Relaxed surfaces of Hf3Te2 (I4/mmm)

Miller indices refer to the conventional cell with roughly a = 3.7 Å, c = 18.7 Å. A slab's termination, or an adsorbate's site, needn't be the most stable one. Unless it was free, the lattice is the bulk crystal's, which may come from another functional.

A (001) slab (6 Hf and 4 Te atoms), relaxed in r2SCAN+D4:
10
Lattice="3.6897 0 0 0 3.6897 0 0 0 30.3" pbc="T T F"
Te 0 0 7.502
Hf 1.845 1.845 8.832
Hf 0 0 10.526
Hf 1.845 1.845 12.233
Te 0 0 13.552
Te 1.845 1.845 16.748
Hf 0 0 18.067
Hf 1.845 1.845 19.774
Hf 0 0 21.468
Te 1.845 1.845 22.798
